Computed properties of Y3InS (Cmcm)

The starting structure is a guess, made by putting other elements into another crystal's structure, and relaxing or resizing it with learned potentials.

r2SCAN: meta-GGA DFT (our DFT code), gave the structure
HSE06: hybrid DFT (our DFT code), at the r2SCAN geometry
PBEsol: plane-wave DFT (our DFT code), relaxed for itself
PET-OMat-S: machine-learned potential, relaxed for itself

Computing times, on virtual CPUs of a shared Intel Xeon server
Method | k-points | One run
r2SCAN (our DFT code) | 8×8×3 | 1.9 min on 2 CPUs
r2SCAN (VASP) | 8×8×3 | not given
PBEsol (our DFT code) | 8×8×3 | 2.8 min on 2 CPUs
HSE06 (our DFT code) | 8×8×3 | 5.8 min on 8 CPUs
HISS (our DFT code) | 8×8×3 | 3.6 min on 8 CPUs
PET-OMat-S | n/a | under 1 s on 1 CPU
One run is the wall time to compute the 10-atom cell from scratch, at fixed geometry with those k-points, plus any analysis of its bands, orbitals and charges, which differs between methods.

The formation energy's elemental references include the S8 molecule. HSE06 tends to make a metal's bands too wide and its moments too large, so a GGA is often nearer to measurement. The density of states is a broadened average over interpolated bands, and can be 20% or more from the value at the Fermi level itself.

The crystal is orthorhombic (Cmcm). Its primitive cell in POSCAR format:
Y3InS
1.0
1.9756 -6.4897 0
1.9756 6.4897 0
0 0 10.3151
S Y In
2 6 2
Direct
0 0 0
0 0 0.5
0.9453 0.0547 0.25
0.0547 0.9453 0.75
0.6377 0.3623 0.0506
0.3623 0.6377 0.9494
0.3623 0.6377 0.5506
0.6377 0.3623 0.4494
0.2518 0.7482 0.25
0.7482 0.2518 0.75

Property | r2SCAN | HSE06 | PBEsol | PET-OMat-S
Formation energy (eV/atom) | −1.264 | n/a | −1.157 | −1.079
Volume per atom (Å³) | 26.45 | n/a | 25.38 | 26.52
Bulk modulus (GPa) | n/a | n/a | 71 | 63
Density of states at E_F (states/eV per atom) | 0.75 | 0.64 | 0.77 | n/a
Shear modulus (GPa) | n/a | n/a | 39 | 31
Debye temperature from elasticity (K) | n/a | n/a | 302 | 273
Highest phonon at Γ (cm⁻¹) | n/a | n/a | 349 | 325

It has no band gap in r2SCAN, and the states at the Fermi level are mainly Y d. It has none in HSE06 or HISS either.

At 0 K, PBEsol finds no imaginary vibration at the zone centre.